Relaxed structures from a DFT study of RhH adsorbed on Al/Rh-terminated RhAl(110)

They can include metastable forms and reference structures, such as a clean host or a free molecule. Learned potentials proposed many of the starting structures, and made any amorphous part.

A slab (Al32HRh33), relaxed in rev-vdW-DF2 with the first 32 atoms held:
66
Lattice="10.3569 0 0 -3.4523 9.7646 0 0 0 22.5" pbc="T T F"
Rh 0.863 1.221 6
Al 3.452 1.221 6
Rh 6.042 1.221 6
Al 8.631 1.221 6
Al 0 3.662 6
Rh 2.589 3.662 6
Al 5.178 3.662 6
Rh 7.768 3.662 6
Rh -0.863 6.103 6
Al 1.726 6.103 6
Rh 4.315 6.103 6
Al 6.905 6.103 6
Al -1.726 8.544 6
Rh 0.863 8.544 6
Al 3.452 8.544 6
Rh 6.042 8.544 6
Al 0 0 8.114
Rh 2.589 0 8.114
Al 5.178 0 8.114
Rh 7.768 0 8.114
Rh -0.863 2.441 8.114
Al 1.726 2.441 8.114
Rh 4.315 2.441 8.114
Al 6.905 2.441 8.114
Al -1.726 4.882 8.114
Rh 0.863 4.882 8.114
Al 3.452 4.882 8.114
Rh 6.042 4.882 8.114
Rh -2.589 7.324 8.114
Al 0 7.324 8.114
Rh 2.589 7.324 8.114
Al 5.179 7.324 8.114
Rh 0.864 1.22 10.183
Rh 6.041 1.218 10.195
Al 8.636 1.223 10.243
Al 0 3.656 10.243
Rh 2.59 3.661 10.185
Al 5.18 3.667 10.238
Rh 7.771 3.659 10.181
Rh -0.861 6.104 10.195
Rh 4.301 6.113 10.194
Al 6.9 6.1 10.238
Rh 0.873 8.537 10.191
Rh 6.043 8.544 10.185
Al 3.449 1.215 10.254
Al 1.727 6.101 10.261
Al -1.722 8.55 10.254
Al 3.454 8.544 10.261
Rh 7.804 0.012 12.247
Rh 4.314 2.474 12.245
Rh 0.864 4.844 12.247
Rh 6.05 4.877 12.242
Rh 7.737 7.314 12.245
Rh 2.561 0.02 12.262
Rh -0.863 2.441 12.253
Rh 2.652 7.279 12.315
Al 0.017 0.009 12.437
Al 5.22 0.082 12.408
Al 1.724 2.422 12.438
Al 6.917 2.459 12.435
Al 3.471 4.887 12.44
Al 8.618 4.865 12.435
Al -0.063 7.257 12.407
Al 5.18 7.305 12.44
H 2.341 7.498 14.037
Rh 0.935 8.493 14.124

A slab (Al32HRh33), relaxed in rev-vdW-DF2 with the first 32 atoms held:
66
Lattice="10.3569 0 0 -3.4523 9.7646 0 0 0 22.5" pbc="T T F"
Rh 0.863 1.221 6
Al 3.452 1.221 6
Rh 6.042 1.221 6
Al 8.631 1.221 6
Al 0 3.662 6
Rh 2.589 3.662 6
Al 5.178 3.662 6
Rh 7.768 3.662 6
Rh -0.863 6.103 6
Al 1.726 6.103 6
Rh 4.315 6.103 6
Al 6.905 6.103 6
Al -1.726 8.544 6
Rh 0.863 8.544 6
Al 3.452 8.544 6
Rh 6.042 8.544 6
Al 0 0 8.114
Rh 2.589 0 8.114
Al 5.178 0 8.114
Rh 7.768 0 8.114
Rh -0.863 2.441 8.114
Al 1.726 2.441 8.114
Rh 4.315 2.441 8.114
Al 6.905 2.441 8.114
Al -1.726 4.882 8.114
Rh 0.863 4.882 8.114
Al 3.452 4.882 8.114
Rh 6.042 4.882 8.114
Rh -2.589 7.324 8.114
Al 0 7.324 8.114
Rh 2.589 7.324 8.114
Al 5.179 7.324 8.114
Rh 0.862 1.221 10.185
Rh 6.032 1.228 10.191
Al 0.005 3.664 10.238
Rh 2.603 3.652 10.194
Rh 7.765 3.66 10.195
Rh -0.866 6.105 10.181
Al 1.725 6.098 10.238
Rh 4.315 6.104 10.185
Al 6.905 6.108 10.242
Al -1.731 8.542 10.243
Rh 0.864 8.547 10.195
Rh 6.041 8.545 10.183
Al 3.45 1.221 10.261
Al 8.627 1.215 10.254
Al 5.178 3.664 10.261
Al 3.456 8.55 10.254
Rh -0.832 2.45 12.245
Rh 0.855 4.888 12.242
Rh 6.041 4.921 12.247
Rh 2.591 7.291 12.245
Rh -0.9 9.752 12.247
Rh 4.253 2.485 12.315
Rh -2.589 7.323 12.253
Rh 4.342 9.745 12.262
Al 1.725 2.46 12.441
Al 6.967 2.508 12.407
Al -1.713 4.9 12.435
Al 3.434 4.878 12.441
Al -0.012 7.305 12.434
Al 5.181 7.343 12.437
Al 1.684 9.684 12.407
Al 6.887 9.756 12.437
H 4.563 2.267 14.036
Rh 5.971 1.27 14.123

A slab (Al32HRh33), relaxed in rev-vdW-DF2 with the first 32 atoms held:
66
Lattice="10.3569 0 0 -3.4523 9.7646 0 0 0 22.5" pbc="T T F"
Rh 0.863 1.221 6
Al 3.452 1.221 6
Rh 6.042 1.221 6
Al 8.631 1.221 6
Al 0 3.662 6
Rh 2.589 3.662 6
Al 5.178 3.662 6
Rh 7.768 3.662 6
Rh -0.863 6.103 6
Al 1.726 6.103 6
Rh 4.315 6.103 6
Al 6.905 6.103 6
Al -1.726 8.544 6
Rh 0.863 8.544 6
Al 3.452 8.544 6
Rh 6.042 8.544 6
Al 0 0 8.114
Rh 2.589 0 8.114
Al 5.178 0 8.114
Rh 7.768 0 8.114
Rh -0.863 2.441 8.114
Al 1.726 2.441 8.114
Rh 4.315 2.441 8.114
Al 6.905 2.441 8.114
Al -1.726 4.882 8.114
Rh 0.863 4.882 8.114
Al 3.452 4.882 8.114
Rh 6.042 4.882 8.114
Rh -2.589 7.324 8.114
Al 0 7.324 8.114
Rh 2.589 7.324 8.114
Al 5.179 7.324 8.114
Rh 0.854 1.218 10.175
Al 3.439 1.219 10.245
Rh 6.027 1.224 10.209
Al 8.632 1.228 10.231
Al -0.001 3.667 10.247
Rh 2.602 3.658 10.198
Rh 7.758 3.667 10.183
Rh -0.866 6.111 10.187
Al 1.724 6.102 10.241
Rh 4.322 6.099 10.189
Al 6.907 6.102 10.245
Al -1.731 8.543 10.241
Al 3.458 8.539 10.245
Rh 6.047 8.536 10.181
Rh 0.858 8.554 10.209
Al 5.173 3.657 10.266
Rh 7.832 0.006 12.231
Rh 9.471 2.457 12.246
Rh 0.853 4.901 12.25
Rh 2.612 7.278 12.249
Rh 2.527 0.059 12.272
Rh 4.233 2.42 12.333
Rh 6.044 4.883 12.256
Rh -2.582 7.33 12.251
Al 0.019 0.027 12.448
Al 6.888 2.442 12.421
Al -1.721 4.891 12.427
Al 5.191 7.325 12.416
Al 1.867 9.712 12.405
Al 1.658 2.478 12.464
Al 3.446 4.852 12.451
Al 0.01 7.364 12.451
H 4.13 2.058 14.11
Rh 4.05 0.401 14.293
